Relaxed structures: P6222 TaGe2(0001) on R-3 BaSnF6(11-20)

3 cells of TaGe2(0001) on 2 of BaSnF6(11-20), with [11-20] along [1-10-1]; the film is strained by −1.4% and −1.4% in the plane and +0.8% along its normal. The learned potential PET-MAD placed the film on the substrate, for up to three pairs of terminations. DFT then relaxed up to 6 Å on each side of the interface, with the rest of the substrate held and the rest of the film rigid, and the same atoms of each slab alone.

The interface (10 Ba, 60 F, 36 Ge, 10 Sn and 18 Ta atoms), relaxed in r2SCAN+rVV10:
134
Lattice="4.8797 0 0 2.4373 12.6764 0 0 0 44.8" pbc="T T F"
F 0.851 2.129 6.513
F 4.509 8.467 6.513
F 3.311 3.863 6.822
F 2.089 10.201 6.822
F 1.042 4.99 7.5
F 4.701 11.329 7.5
Sn 1.802 3.184 7.864
Sn 5.461 9.522 7.864
Ba 3.676 6.325 8.086
Ba 2.455 12.664 8.086
F 2.617 1.412 8.302
F 6.276 7.75 8.302
F 5.191 2.666 9.072
F 3.969 9.004 9.072
F 2.727 4.037 9.424
F 6.385 10.375 9.424
F 5.161 5.479 10.183
F 3.94 11.817 10.183
F 4.01 0.502 10.605
F 2.789 6.84 10.605
F 1.764 1.794 11.255
F 5.422 8.132 11.255
Ba 4.259 3.169 11.62
Ba 3.038 9.507 11.62
Sn 1.22 6.334 11.701
Sn 4.878 12.672 11.701
F 1.898 4.525 12.1
F 5.556 10.863 12.1
F 4.524 5.825 12.772
F 3.303 12.163 12.772
F 3.391 0.873 13.187
F 2.17 7.211 13.187
F 0.878 2.297 13.843
F 4.536 8.635 13.843
F 3.403 3.682 14.258
F 2.182 10.02 14.258
F 1.15 4.983 14.93
F 4.809 11.321 14.93
Ba 0 0 15.345
Sn 1.829 3.169 15.345
Ba 3.659 6.338 15.345
Sn 5.488 9.507 15.345
F 2.508 1.356 15.76
F 6.167 7.694 15.76
F 5.135 2.656 16.432
F 3.914 8.994 16.432
F 2.781 4.042 16.847
F 6.439 10.38 16.847
F 5.147 5.466 17.503
F 3.926 11.804 17.503
F 4.014 0.513 17.918
F 2.793 6.851 17.918
F 1.761 1.814 18.59
F 5.42 8.152 18.59
Sn 2.441 0.002 18.977
Ba 4.273 3.167 19.012
Sn 1.222 6.345 18.975
Ba 3.058 9.514 19.186
F 1.946 4.563 19.453
F 5.58 10.905 19.461
F 3.261 12.192 19.998
F 4.585 5.77 20.116
F 3.343 0.968 20.455
F 2.17 7.205 20.468
F 0.828 2.454 21.255
F 4.473 8.685 21.36
F 2.147 10.026 21.944
F 3.242 3.772 22.059
F 4.801 11.495 22.193
Ba 7.241 12.634 22.446
Ba 3.618 6.439 22.559
F 0.992 4.896 22.874
Sn 1.646 3.055 22.957
F 6.227 7.554 23.076
Sn 5.341 9.561 23.062
F 2.416 1.277 23.182
F 4.934 2.35 23.845
F 2.311 3.514 24.838
F 4.176 7.447 24.935
F 6.943 11.722 24.89
Ge 2.099 0.602 26.786
Ge 4.462 1.841 26.828
Ge 4.534 4.742 26.837
Ge 1.913 6.089 26.847
Ge 1.973 8.987 26.849
Ge 4.416 10.31 26.828
Ta 6.894 11.746 26.842
Ta 2.064 3.335 26.926
Ta 4.394 7.541 26.86
Ge 0.754 2.609 29.13
Ge 3.293 4.014 29.138
Ge 3.17 6.836 29.131
Ge 5.697 8.237 29.14
Ge 5.619 11.069 29.125
Ge 3.284 12.469 29.106
Ta 3.214 9.652 29.242
Ta 3.236 1.196 29.252
Ta 5.673 5.426 29.266
Ge 3.204 8.216 31.449
Ta 5.668 9.653 31.449
Ge 3.25 11.092 31.444
Ta 0.793 1.199 31.451
Ge 3.256 2.636 31.452
Ge 0.77 3.983 31.458
Ta 3.229 5.425 31.452
Ge 5.689 6.865 31.461
Ge 5.648 12.439 31.452
Ge 2.008 0.471 33.729
Ge 4.452 1.928 33.729
Ta 2.01 3.313 33.727
Ge 4.447 4.696 33.729
Ge 2.012 6.153 33.729
Ta 4.449 7.538 33.727
Ge 2.006 8.922 33.729
Ge 4.451 10.378 33.729
Ta 6.888 11.764 33.727
Ta 3.232 1.2 35.963
Ge 0.773 2.657 35.979
Ge 3.253 3.97 35.982
Ta 5.671 5.425 35.963
Ge 3.212 6.882 35.979
Ge 5.692 8.196 35.982
Ta 3.23 9.65 35.963
Ge 5.651 11.108 35.979
Ge 3.251 12.421 35.982
Ta 0.792 1.204 38.084
Ta 3.231 5.43 38.084
Ta 5.67 9.655 38.084
Ge 3.212 2.602 38.337
Ge 0.807 4.04 38.339
Ge 5.651 6.827 38.337
Ge 3.246 8.266 38.339
Ge 3.211 11.052 38.337
Ge 5.685 12.491 38.339

The strained slab of P6222 TaGe2(0001) alone (36 Ge and 18 Ta atoms), relaxed in r2SCAN+rVV10:
54
Lattice="4.8797 0 0 2.4373 12.6764 0 0 0 25.6" pbc="T T F"
Ge 2.09 0.603 6.928
Ge 4.375 1.785 6.925
Ge 4.53 4.83 6.926
Ge 1.94 6.009 6.927
Ge 2.081 9.055 6.93
Ge 4.37 10.234 6.923
Ta 2.014 3.306 7.279
Ta 4.453 7.532 7.279
Ta 6.892 11.758 7.279
Ta 3.232 1.198 9.436
Ge 0.714 2.597 9.351
Ge 3.311 4.024 9.35
Ta 5.671 5.424 9.436
Ge 3.153 6.822 9.352
Ge 5.749 8.249 9.352
Ta 3.23 9.649 9.436
Ge 5.592 11.048 9.351
Ge 3.309 12.475 9.35
Ge 3.247 2.638 11.644
Ge 0.781 3.983 11.644
Ge 5.686 6.863 11.645
Ge 3.22 8.209 11.644
Ge 3.245 11.088 11.644
Ge 5.659 12.434 11.644
Ta 0.795 1.198 11.672
Ta 3.234 5.423 11.673
Ta 5.673 9.649 11.673
Ge 2.011 0.468 13.933
Ge 4.456 1.924 13.933
Ta 2.014 3.31 13.93
Ge 4.45 4.693 13.933
Ge 2.015 6.15 13.933
Ta 4.453 7.535 13.93
Ge 2.01 8.918 13.933
Ge 4.454 10.375 13.933
Ta 6.892 11.761 13.93
Ta 3.236 1.196 16.166
Ge 0.777 2.654 16.183
Ge 3.257 3.967 16.186
Ta 5.675 5.422 16.166
Ge 3.216 6.879 16.183
Ge 5.696 8.193 16.186
Ta 3.234 9.647 16.166
Ge 5.655 11.104 16.183
Ge 3.255 12.418 16.186
Ta 0.795 1.201 18.288
Ta 3.234 5.427 18.288
Ta 5.673 9.652 18.288
Ge 3.216 2.598 18.541
Ge 0.81 4.037 18.543
Ge 5.655 6.824 18.541
Ge 3.249 8.262 18.543
Ge 3.214 11.049 18.541
Ge 5.688 12.488 18.543
